Relaxed structures from a DFT study of HCl adsorbed on Si-terminated tetragonal MoSi2(112) precovered with 9.7 N per nm²

They can include metastable forms and reference structures, such as a clean host or a free molecule. Learned potentials proposed many of the starting structures, and made any amorphous part.

A slab (ClHMo24N12Si60), relaxed in rev-vdW-DF2 with the first 48 atoms held:
98
Lattice="12.8556 0 0 -3.222 9.6417 0 0 0 25" pbc="T T F"
Si 3.178 3.18 6
Si 9.606 3.18 6
Si -0.039 6.394 6
Si 6.389 6.394 6
Si 3.172 9.608 6
Si 9.6 9.608 6
Si 5.609 2.397 6.673
Si 12.036 2.397 6.673
Si 2.392 5.611 6.673
Si 8.82 5.611 6.673
Si -0.825 8.825 6.673
Si 5.603 8.825 6.673
Mo 1.581 1.583 7.321
Mo 8.009 1.583 7.321
Mo 4.793 4.797 7.321
Mo 11.22 4.797 7.321
Mo 1.576 8.011 7.321
Mo 8.004 8.011 7.321
Si 3.982 0.769 7.968
Si 10.41 0.769 7.968
Si 0.765 3.983 7.968
Si 7.193 3.983 7.968
Si 3.977 7.197 7.968
Si 10.404 7.197 7.968
Si 3.196 3.199 8.641
Si 9.624 3.199 8.641
Si -0.02 6.413 8.641
Si 6.407 6.413 8.641
Si 3.191 9.627 8.641
Si 9.619 9.627 8.641
Mo 5.597 2.385 9.289
Mo 12.024 2.385 9.289
Mo 2.38 5.599 9.289
Mo 8.808 5.599 9.289
Mo -0.836 8.813 9.289
Mo 5.591 8.813 9.289
Si 1.57 1.571 9.937
Si 7.997 1.571 9.937
Si 4.781 4.785 9.937
Si 11.209 4.785 9.937
Si 1.564 7.999 9.937
Si 7.992 7.999 9.937
Si 4 0.787 10.609
Si 10.428 0.787 10.609
Si 0.784 4.001 10.609
Si 7.212 4.001 10.609
Si 3.995 7.215 10.609
Si 10.423 7.215 10.609
Mo 3.19 3.198 11.201
Mo 6.408 6.381 11.199
Mo 9.613 3.216 11.257
Mo -0.029 6.439 11.304
Mo 3.189 9.609 11.313
Mo 9.622 9.627 11.314
Si 5.515 2.4 11.845
Si -0.814 8.809 11.913
Si 5.638 8.774 11.911
Si 11.992 2.458 11.961
Si 2.43 5.582 11.992
Si 8.731 5.556 12.039
Si 8.109 1.549 12.394
Si 1.574 1.701 12.384
Si 4.875 4.847 12.498
Si -1.592 4.906 12.505
Si 7.997 8.055 12.557
Si 1.656 7.981 12.704
Mo 4.006 0.746 13.152
Mo 10.408 0.838 13.154
Mo 7.165 3.777 13.197
Mo 0.805 3.979 13.204
Mo 4.153 7.192 13.214
Mo 10.33 7.301 13.322
Si 6.446 0.481 13.891
Si 9.447 9.557 13.945
Si 9.325 2.895 14.083
N 5.745 1.969 14.434
N 0.785 8.262 14.435
Si -0.863 8.999 14.44
Si 2.456 2.66 14.533
Si 0.28 6.554 14.492
Si 5.803 8.871 14.543
Si -0.892 2.776 14.569
Si 2.981 5.446 14.644
N 6.086 7.181 14.628
N 4.073 8.93 14.736
Si 7.241 5.963 14.785
N 2.646 0.998 14.891
N 11.928 1.099 14.901
Si 5.315 3.532 14.932
N 1.333 5.386 15.048
Si 10.35 5.42 15.083
N 8.915 6.328 15.083
N -1.295 6.61 15.13
N 10.512 3.708 15.175
N 3.642 3.825 15.177
N 6.652 4.473 15.322
H 9.11 7.467 16.323
Cl 9.328 8.4 17.288

A slab (ClHMo24N12Si60), relaxed in rev-vdW-DF2 with the first 48 atoms held:
98
Lattice="12.8556 0 0 -3.222 9.6417 0 0 0 25" pbc="T T F"
Si 3.178 3.18 6
Si 9.606 3.18 6
Si -0.039 6.394 6
Si 6.389 6.394 6
Si 3.172 9.608 6
Si 9.6 9.608 6
Si 5.609 2.397 6.673
Si 12.036 2.397 6.673
Si 2.392 5.611 6.673
Si 8.82 5.611 6.673
Si -0.825 8.825 6.673
Si 5.603 8.825 6.673
Mo 1.581 1.583 7.321
Mo 8.009 1.583 7.321
Mo 4.793 4.797 7.321
Mo 11.22 4.797 7.321
Mo 1.576 8.011 7.321
Mo 8.004 8.011 7.321
Si 3.982 0.769 7.968
Si 10.41 0.769 7.968
Si 0.765 3.983 7.968
Si 7.193 3.983 7.968
Si 3.977 7.197 7.968
Si 10.404 7.197 7.968
Si 3.196 3.199 8.641
Si 9.624 3.199 8.641
Si -0.02 6.413 8.641
Si 6.407 6.413 8.641
Si 3.191 9.627 8.641
Si 9.619 9.627 8.641
Mo 5.597 2.385 9.289
Mo 12.024 2.385 9.289
Mo 2.38 5.599 9.289
Mo 8.808 5.599 9.289
Mo -0.836 8.813 9.289
Mo 5.591 8.813 9.289
Si 1.57 1.571 9.937
Si 7.997 1.571 9.937
Si 4.781 4.785 9.937
Si 11.209 4.785 9.937
Si 1.564 7.999 9.937
Si 7.992 7.999 9.937
Si 4 0.787 10.609
Si 10.428 0.787 10.609
Si 0.784 4.001 10.609
Si 7.212 4.001 10.609
Si 3.995 7.215 10.609
Si 10.423 7.215 10.609
Mo 3.19 3.198 11.201
Mo 6.407 6.381 11.198
Mo 9.613 3.216 11.257
Mo -0.028 6.439 11.306
Mo 3.19 9.609 11.313
Mo 9.622 9.628 11.314
Si 5.515 2.4 11.845
Si -0.815 8.809 11.914
Si 5.637 8.774 11.911
Si 11.992 2.458 11.961
Si 2.431 5.582 11.992
Si 8.731 5.557 12.039
Si 8.108 1.549 12.394
Si 1.574 1.701 12.384
Si 4.875 4.846 12.498
Si -1.592 4.905 12.505
Si 7.996 8.055 12.558
Si 1.657 7.982 12.703
Mo 4.006 0.745 13.153
Mo 10.408 0.838 13.154
Mo 7.166 3.777 13.197
Mo 0.805 3.978 13.203
Mo 4.154 7.192 13.214
Mo 10.33 7.301 13.32
Si 6.446 0.482 13.892
Si 9.449 9.559 13.944
Si 9.325 2.895 14.083
N 5.747 1.969 14.437
N 0.785 8.264 14.434
Si -0.864 8.997 14.444
Si 2.456 2.66 14.533
Si 0.281 6.553 14.48
Si 5.803 8.872 14.543
Si -0.892 2.775 14.568
Si 2.982 5.447 14.644
N 6.087 7.182 14.629
N 4.074 8.931 14.736
Si 7.242 5.965 14.789
N 2.645 0.997 14.89
N 11.927 1.098 14.901
Si 5.316 3.533 14.932
N 1.333 5.387 15.045
Si 10.351 5.42 15.081
N 8.917 6.331 15.087
N -1.294 6.611 15.124
N 10.512 3.709 15.175
N 3.643 3.825 15.177
N 6.653 4.474 15.322
H 9.135 7.473 16.32
Cl 9.389 8.408 17.274

A slab (ClHMo24N12Si60), relaxed in rev-vdW-DF2 with the first 48 atoms held:
98
Lattice="12.8556 0 0 -3.222 9.6417 0 0 0 25" pbc="T T F"
Si 3.178 3.18 6
Si 9.606 3.18 6
Si -0.039 6.394 6
Si 6.389 6.394 6
Si 3.172 9.608 6
Si 9.6 9.608 6
Si 5.609 2.397 6.673
Si 12.036 2.397 6.673
Si 2.392 5.611 6.673
Si 8.82 5.611 6.673
Si -0.825 8.825 6.673
Si 5.603 8.825 6.673
Mo 1.581 1.583 7.321
Mo 8.009 1.583 7.321
Mo 4.793 4.797 7.321
Mo 11.22 4.797 7.321
Mo 1.576 8.011 7.321
Mo 8.004 8.011 7.321
Si 3.982 0.769 7.968
Si 10.41 0.769 7.968
Si 0.765 3.983 7.968
Si 7.193 3.983 7.968
Si 3.977 7.197 7.968
Si 10.404 7.197 7.968
Si 3.196 3.199 8.641
Si 9.624 3.199 8.641
Si -0.02 6.413 8.641
Si 6.407 6.413 8.641
Si 3.191 9.627 8.641
Si 9.619 9.627 8.641
Mo 5.597 2.385 9.289
Mo 12.024 2.385 9.289
Mo 2.38 5.599 9.289
Mo 8.808 5.599 9.289
Mo -0.836 8.813 9.289
Mo 5.591 8.813 9.289
Si 1.57 1.571 9.937
Si 7.997 1.571 9.937
Si 4.781 4.785 9.937
Si 11.209 4.785 9.937
Si 1.564 7.999 9.937
Si 7.992 7.999 9.937
Si 4 0.787 10.609
Si 10.428 0.787 10.609
Si 0.784 4.001 10.609
Si 7.212 4.001 10.609
Si 3.995 7.215 10.609
Si 10.423 7.215 10.609
Mo 3.205 3.2 11.202
Mo 6.409 6.404 11.183
Mo 9.619 3.195 11.263
Mo -0.039 6.421 11.282
Mo 9.622 9.619 11.33
Mo 3.169 9.613 11.353
Si 5.544 2.454 11.926
Si 8.778 5.592 11.864
Si -0.79 8.793 11.884
Si 5.613 8.794 11.921
Si 11.988 2.417 11.974
Si 2.413 5.584 12.001
Si 1.606 1.674 12.372
Si 8.035 1.574 12.469
Si -1.573 4.876 12.5
Si 4.912 4.889 12.48
Si 7.957 8.007 12.555
Si 1.616 7.944 12.77
Mo 7.332 3.971 13.148
Mo 3.982 0.768 13.178
Mo 10.396 0.78 13.168
Mo 0.793 3.954 13.216
Mo 4.121 7.183 13.25
Mo 10.317 7.234 13.301
Si 9.423 9.452 13.866
Si 6.448 0.445 13.959
Si 9.285 2.754 14.126
Si -0.881 8.911 14.349
Si 2.438 2.593 14.503
Si 11.917 2.746 14.505
N 0.719 8.11 14.474
Si 2.976 5.333 14.604
N 5.987 7.142 14.625
N 5.42 1.561 14.74
N 8.768 5.956 14.683
Si 0.219 6.434 14.66
N 4.082 8.843 14.704
N 2.458 0.909 14.839
Si 5.328 3.252 14.85
Si 7.039 5.873 14.819
Si 5.827 8.856 14.846
N 11.908 1.016 14.942
Si 10.297 5.257 14.959
N 3.67 3.727 15.087
N 1.345 5.298 15.121
N 10.478 3.566 15.221
N -1.404 6.482 15.195
N 6.561 4.31 15.281
H 11.5 0.686 15.833
Cl 6.431 9.296 16.857

A slab (ClHMo24N12Si60), relaxed in rev-vdW-DF2 with the first 48 atoms held:
98
Lattice="12.8556 0 0 -3.222 9.6417 0 0 0 25" pbc="T T F"
Si 3.178 3.18 6
Si 9.606 3.18 6
Si -0.039 6.394 6
Si 6.389 6.394 6
Si 3.172 9.608 6
Si 9.6 9.608 6
Si 5.609 2.397 6.673
Si 12.036 2.397 6.673
Si 2.392 5.611 6.673
Si 8.82 5.611 6.673
Si -0.825 8.825 6.673
Si 5.603 8.825 6.673
Mo 1.581 1.583 7.321
Mo 8.009 1.583 7.321
Mo 4.793 4.797 7.321
Mo 11.22 4.797 7.321
Mo 1.576 8.011 7.321
Mo 8.004 8.011 7.321
Si 3.982 0.769 7.968
Si 10.41 0.769 7.968
Si 0.765 3.983 7.968
Si 7.193 3.983 7.968
Si 3.977 7.197 7.968
Si 10.404 7.197 7.968
Si 3.196 3.199 8.641
Si 9.624 3.199 8.641
Si -0.02 6.413 8.641
Si 6.407 6.413 8.641
Si 3.191 9.627 8.641
Si 9.619 9.627 8.641
Mo 5.597 2.385 9.289
Mo 12.024 2.385 9.289
Mo 2.38 5.599 9.289
Mo 8.808 5.599 9.289
Mo -0.836 8.813 9.289
Mo 5.591 8.813 9.289
Si 1.57 1.571 9.937
Si 7.997 1.571 9.937
Si 4.781 4.785 9.937
Si 11.209 4.785 9.937
Si 1.564 7.999 9.937
Si 7.992 7.999 9.937
Si 4 0.787 10.609
Si 10.428 0.787 10.609
Si 0.784 4.001 10.609
Si 7.212 4.001 10.609
Si 3.995 7.215 10.609
Si 10.423 7.215 10.609
Mo 3.169 3.216 11.22
Mo 6.405 6.378 11.207
Mo 9.621 3.209 11.262
Mo 3.206 9.612 11.325
Mo 9.63 9.621 11.314
Mo -0.001 6.428 11.37
Si 5.505 2.42 11.843
Si 11.986 2.435 11.941
Si 2.459 5.61 11.925
Si -0.81 8.816 11.915
Si 5.63 8.762 11.924
Si 8.725 5.553 12.037
Si 8.115 1.552 12.399
Si 1.576 1.686 12.407
Si -1.605 4.871 12.492
Si 8.015 8.037 12.534
Si 4.858 4.854 12.561
Si 1.713 8.003 12.69
Mo 4.011 0.742 13.151
Mo 10.414 0.827 13.152
Mo 7.171 3.78 13.197
Mo 0.798 3.938 13.226
Mo 4.163 7.181 13.223
Mo 10.354 7.284 13.302
Si 6.437 0.524 13.844
Si 9.49 9.537 13.917
Si 9.352 2.912 14.053
Si 0.29 6.533 14.18
N 0.835 8.28 14.412
N 5.75 1.946 14.509
Si 2.501 2.675 14.538
Si 11.951 2.689 14.541
Si 5.867 8.818 14.463
Si -0.822 8.973 14.479
N 1.445 5.371 14.657
N 6.096 7.155 14.717
N 4.055 8.923 14.779
N 2.65 0.994 14.877
N 11.938 1.018 14.928
Si 7.288 5.963 14.854
Si 5.339 3.531 14.951
Si 3.127 5.58 15.03
N 8.968 6.292 15.043
Si 10.407 5.417 15.092
N -1.196 6.57 15.064
N 10.552 3.696 15.16
N 3.674 3.829 15.228
N 6.69 4.461 15.337
H 3.693 8.616 15.694
Cl 3.303 6.373 16.98
